Relaxed surfaces of MoP2 (Cmc21)

Miller indices refer to the conventional cell with roughly a = 3.2 Å, b = 11.2 Å, c = 5.0 Å. A slab's termination, or an adsorbate's site, needn't be the most stable one. Unless it was free, the lattice is the bulk crystal's, which may come from another functional.

A (100) slab (10 Mo and 20 P atoms), relaxed in RPBE:
30
Lattice="5.0316 0 0 0 11.2715 0 0 0 22.5248" pbc="T T F"
P 1.555 3.432 7.401
P 3.119 5.093 7.355
Mo 2.421 1.285 7.451
P 3.155 10.554 8.713
P 0.623 0.824 8.824
P 4.016 2.328 8.866
Mo 4.98 4.636 8.94
P 1.627 8.906 8.962
Mo 2.53 6.679 9.065
Mo 0.012 10.228 10.36
Mo 2.501 1.041 10.458
P 1.479 3.357 10.507
P 0.624 6.442 10.493
P 4.038 7.921 10.467
P 3.097 4.838 10.558
P 0.582 0.798 11.967
P 3.995 2.279 12.018
P 3.14 10.465 12.032
Mo 5.016 4.594 12.067
P 1.522 8.986 12.058
Mo 2.528 6.679 12.165
Mo 0.015 10.228 13.46
Mo 2.464 1 13.585
P 4.143 8.001 13.563
P 1.5 3.308 13.659
P 3.139 4.811 13.701
P 0.639 6.353 13.812
P 4.071 2.203 15.124
Mo 4.937 4.35 15.074
P 0.603 0.543 15.17

A (100) slab with CO added as an adsorbate (1 C, 10 Mo, 1 O and 20 P atoms), relaxed in RPBE with the first 15 atoms held:
32
Lattice="5.0316 0 0 0 11.2715 0 0 0 22.5248" pbc="T T F"
P 3.119 5.093 6.105
Mo 2.421 1.285 6.201
P 1.555 3.432 6.151
P 3.155 10.554 7.463
P 0.623 0.824 7.574
P 4.016 2.328 7.616
Mo 4.98 4.636 7.69
P 1.627 8.906 7.712
Mo 2.53 6.679 7.815
Mo 0.012 10.228 9.11
Mo 2.501 1.041 9.208
P 0.624 6.442 9.243
P 4.038 7.921 9.217
P 1.479 3.357 9.257
P 3.097 4.838 9.308
P 0.585 0.799 10.714
P 3.999 2.279 10.768
Mo 5.016 4.596 10.815
P 1.52 8.986 10.817
P 3.14 10.464 10.782
Mo 2.527 6.679 10.915
Mo 0.014 10.235 12.209
Mo 2.465 1.001 12.336
P 1.542 3.305 12.349
P 4.158 7.995 12.303
P 3.135 4.815 12.447
P 0.646 6.346 12.575
Mo 4.922 4.353 13.844
P 0.595 0.531 13.939
P 4.048 2.159 13.87
C 4.265 5.515 15.422
O 3.905 6.245 16.245
